Relaxed crystal structures

In3GaO6 (Pmmn), relaxed in r2SCAN:
{"group": "Pmmn", "origin": 2, "cell": {"a": 3.399, "b": 12.337, "c": 5.925}, "sites": [["In", "4e", 0.25, -0.0016, 0.7538], ["Ga", "2a", 0.25, 0.25, 0.082], ["In", "2b", 0.25, 0.75, 0.4202], ["O", "2a", 0.25, 0.25, 0.7721], ["O", "2b", 0.25, 0.75, 0.774], ["O", "4e", 0.25, 0.086, 0.0851], ["O", "4e", 0.25, 0.5791, 0.4176]]}

In3GaO6 (Pnma), relaxed in r2SCAN:
{"group": "Pbnm", "cell": {"a": 6.836, "b": 5.879, "c": 12.36}, "sites": [["In", "8d", 0.1253, 0.7537, 0.0019], ["Ga", "4c", 0.1295, 0.0839, 0.25], ["In", "4c", 0.6166, 0.0817, 0.25], ["O", "4c", 0.1453, 0.765, 0.25], ["O", "4c", 0.6094, 0.7309, 0.25], ["O", "8d", 0.1257, 0.0826, 0.0859], ["O", "8d", 0.6243, 0.0842, 0.0795]]}
